Relaxed structures: Fm-3m SrSe(100) on Fm-3m BaS(100)

5 cells of SrSe(100) on 5 of BaS(100), with [03-1] along [01-3]; the film is strained by +2.2% and +2.2% in the plane and −0.5% along its normal. The learned potential PET-MAD placed the film on the substrate, for up to three pairs of terminations. DFT then relaxed up to 6 Å on each side of the interface, with the rest of the substrate held and the rest of the film rigid, and the same atoms of each slab alone.

The interface (30 Ba, 30 S, 30 Se and 30 Sr atoms), relaxed in r2SCAN+rVV10:
120
Lattice="4.517 9.034 0 -9.034 4.517 0 0 0 48" pbc="T T F"
Ba -2.255 2.259 6.598
S -9.032 4.519 6.604
S -4.515 4.519 6.604
S 0.002 4.519 6.604
Ba -6.772 6.776 6.598
Ba -2.255 6.776 6.598
Ba 2.262 6.776 6.598
S -4.515 9.036 6.604
S 0.002 9.036 6.604
Ba -2.255 11.293 6.598
S -2.257 2.264 9.73
Ba -9.03 4.521 9.738
Ba -4.513 4.521 9.738
Ba 0.004 4.521 9.738
S -6.774 6.781 9.73
S -2.257 6.781 9.73
S 2.26 6.781 9.73
Ba -4.513 9.038 9.738
Ba 0.004 9.038 9.738
S -2.257 11.298 9.73
S 0 0 12.947
Ba -2.259 2.259 12.947
S -4.517 4.517 12.947
S 0 4.517 12.947
Ba -6.775 6.776 12.947
Ba -2.259 6.776 12.947
Ba 2.259 6.776 12.947
S -4.517 9.034 12.947
S 0 9.034 12.947
Ba -2.258 11.293 12.947
Ba 0 0 16.141
S -2.259 2.259 16.141
Ba -4.517 4.517 16.141
Ba 0 4.517 16.141
S -6.775 6.776 16.141
S -2.259 6.776 16.141
S 2.259 6.776 16.141
Ba -4.517 9.034 16.141
Ba 0 9.034 16.141
S -2.258 11.293 16.141
S -4.524 4.534 19.35
Ba -6.761 6.763 19.333
Ba -2.246 6.788 19.34
S -4.553 9.025 19.342
S 0.017 9.023 19.298
Ba -2.25 11.267 19.323
S 0.004 0.024 19.378
Ba -2.293 2.249 19.362
S 0.012 4.49 19.383
Ba 2.261 6.791 19.367
S -2.179 6.779 22.439
S -2.273 11.181 22.376
S -2.399 2.305 22.544
Ba -0.047 4.407 22.465
Ba -8.939 4.509 22.496
Ba -4.498 4.571 22.493
Ba 0.006 8.993 22.498
Ba -4.587 9.077 22.48
S -6.749 6.75 22.614
S 2.323 6.875 22.555
Se -0.558 2.377 25.843
Sr -6.528 6.415 25.794
Sr -3.636 2.719 25.863
Se -3.381 5.852 25.874
Sr 3.357 8.04 25.942
Se 0.249 8.658 25.898
Se -5.979 9.494 25.876
Se -2.51 12.332 25.86
Sr -2.831 9.143 25.977
Sr -0.24 5.555 26.052
Sr -2.424 12.293 28.939
Sr -0.598 2.304 28.951
Se -3.769 2.751 28.953
Se -0.176 5.498 29.006
Sr -3.382 5.907 28.964
Se -6.504 6.392 28.974
Se 3.416 8.173 28.971
Sr 0.283 8.669 29.009
Se -2.869 9.096 28.983
Sr -6.027 9.509 28.975
Se -0.626 2.315 32.077
Sr -3.788 2.767 32.077
Sr -0.174 5.477 32.077
Se -3.336 5.929 32.077
Sr -6.498 6.381 32.077
Sr 3.44 8.187 32.077
Se 0.278 8.639 32.077
Sr -2.884 9.091 32.077
Se -6.046 9.543 32.077
Se -2.433 12.253 32.077
Sr -0.626 2.315 35.188
Se -3.788 2.767 35.188
Se -0.174 5.477 35.188
Sr -3.336 5.929 35.188
Se -6.498 6.381 35.188
Se 3.44 8.187 35.188
Sr 0.278 8.639 35.188
Se -2.884 9.091 35.188
Sr -6.046 9.543 35.188
Sr -2.433 12.253 35.188
Se -0.625 2.317 38.281
Sr -3.779 2.772 38.306
Sr -0.165 5.482 38.306
Se -3.335 5.93 38.281
Sr -6.489 6.385 38.306
Sr 3.448 8.192 38.306
Se 0.279 8.641 38.281
Sr -2.876 9.095 38.306
Se -6.045 9.544 38.281
Se -2.431 12.254 38.281
Sr -0.623 2.317 41.319
Sr -3.333 5.931 41.319
Sr 0.281 8.641 41.319
Sr -6.043 9.544 41.319
Sr -2.429 12.255 41.319
Se -3.786 2.769 41.402
Se -0.172 5.479 41.402
Se -6.496 6.383 41.402
Se 3.442 8.19 41.402
Se -2.882 9.093 41.402

The strained slab of Fm-3m SrSe(100) alone (30 Se and 30 Sr atoms), relaxed in r2SCAN+rVV10:
60
Lattice="4.517 9.034 0 -9.034 4.517 0 0 0 28.8" pbc="T T F"
Se -0.623 2.318 6.631
Se -3.333 5.931 6.631
Se 0.28 8.641 6.631
Se -6.044 9.545 6.631
Se -2.43 12.255 6.631
Sr -3.784 2.768 6.713
Sr -0.171 5.478 6.713
Sr -6.494 6.382 6.713
Sr 3.443 8.189 6.713
Sr -2.881 9.092 6.713
Sr -0.623 2.316 9.726
Sr -3.333 5.93 9.726
Sr 0.28 8.64 9.726
Sr -6.043 9.543 9.726
Sr -2.43 12.254 9.726
Se -3.787 2.769 9.752
Se -0.173 5.479 9.752
Se -6.497 6.382 9.752
Se 3.441 8.189 9.752
Se -2.883 9.092 9.752
Se -0.626 2.315 12.844
Sr -3.788 2.767 12.844
Sr -0.174 5.477 12.844
Se -3.336 5.929 12.844
Sr -6.498 6.381 12.844
Sr 3.44 8.187 12.844
Se 0.278 8.639 12.844
Sr -2.884 9.091 12.844
Se -6.046 9.543 12.844
Se -2.433 12.253 12.844
Sr -0.626 2.315 15.954
Se -3.788 2.767 15.954
Se -0.174 5.477 15.954
Sr -3.336 5.929 15.954
Se -6.498 6.381 15.954
Se 3.44 8.187 15.954
Sr 0.278 8.639 15.954
Se -2.884 9.091 15.954
Sr -6.046 9.543 15.954
Sr -2.433 12.253 15.954
Se -0.625 2.317 19.048
Se -3.335 5.93 19.048
Se 0.279 8.641 19.048
Se -6.045 9.544 19.048
Se -2.431 12.254 19.048
Sr -3.779 2.772 19.073
Sr -0.165 5.482 19.073
Sr -6.489 6.385 19.073
Sr 3.448 8.192 19.073
Sr -2.876 9.095 19.073
Sr -0.623 2.317 22.086
Sr -3.333 5.931 22.086
Sr 0.281 8.641 22.086
Sr -6.043 9.544 22.086
Sr -2.429 12.255 22.086
Se -3.786 2.769 22.169
Se -0.172 5.479 22.169
Se -6.496 6.383 22.169
Se 3.442 8.19 22.169
Se -2.882 9.093 22.169
